Relaxed structures: ZnSe

Hydrostatic pressure was applied to ZnSe. The atoms and the lattice relaxed at each pressure.

ZnSe (Fm-3m), unstable to distortion according to a learned potential, relaxed in r2SCAN (our DFT code):
{"group": "Fm-3m", "cell": {"a": 5.316}, "sites": [["Se", "4b", 0, 0, 0.5], ["Zn", "4a", 0, 0, 0]]}

ZnSe (Fm-3m), unstable to distortion according to a learned potential, relaxed in rSCAN (VASP):
{"group": "Fm-3m", "cell": {"a": 5.316}, "sites": [["Se", "4b", 0, 0, 0.5], ["Zn", "4a", 0, 0, 0]]}

ZnSe (Fm-3m), unstable to distortion according to a learned potential, relaxed in MS-PBEl (VASP):
{"group": "Fm-3m", "cell": {"a": 5.343}, "sites": [["Se", "4b", 0, 0, 0.5], ["Zn", "4a", 0, 0, 0]]}

ZnSe (Fm-3m), at 2 GPa, relaxed in r2SCAN (our DFT code):
{"group": "Fm-3m", "cell": {"a": 5.275}, "sites": [["Se", "4b", 0, 0, 0.5], ["Zn", "4a", 0, 0, 0]]}

ZnSe (Fm-3m), at 2 GPa, relaxed in PBEsol (our DFT code):
{"group": "Fm-3m", "cell": {"a": 5.23}, "sites": [["Se", "4b", 0, 0, 0.5], ["Zn", "4a", 0, 0, 0]]}

ZnSe (Fm-3m), at 2 GPa, relaxed in rSCAN (VASP):
{"group": "Fm-3m", "cell": {"a": 5.275}, "sites": [["Se", "4b", 0, 0, 0.5], ["Zn", "4a", 0, 0, 0]]}

ZnSe (Fm-3m), at 4 GPa, relaxed in r2SCAN (our DFT code):
{"group": "Fm-3m", "cell": {"a": 5.238}, "sites": [["Se", "4b", 0, 0, 0.5], ["Zn", "4a", 0, 0, 0]]}

ZnSe (Fm-3m), at 4 GPa, relaxed in PBEsol (our DFT code):
{"group": "Fm-3m", "cell": {"a": 5.193}, "sites": [["Se", "4b", 0, 0, 0.5], ["Zn", "4a", 0, 0, 0]]}

ZnSe (Fm-3m), at 4 GPa, relaxed in rSCAN (VASP):
{"group": "Fm-3m", "cell": {"a": 5.237}, "sites": [["Se", "4b", 0, 0, 0.5], ["Zn", "4a", 0, 0, 0]]}

ZnSe (Fm-3m), at 8 GPa, relaxed in r2SCAN (our DFT code):
{"group": "Fm-3m", "cell": {"a": 5.173}, "sites": [["Se", "4b", 0, 0, 0.5], ["Zn", "4a", 0, 0, 0]]}

ZnSe (Fm-3m), at 8 GPa, relaxed in PBEsol (our DFT code):
{"group": "Fm-3m", "cell": {"a": 5.13}, "sites": [["Se", "4b", 0, 0, 0.5], ["Zn", "4a", 0, 0, 0]]}

ZnSe (Fm-3m), at 8 GPa, relaxed in rSCAN (VASP):
{"group": "Fm-3m", "cell": {"a": 5.172}, "sites": [["Se", "4b", 0, 0, 0.5], ["Zn", "4a", 0, 0, 0]]}
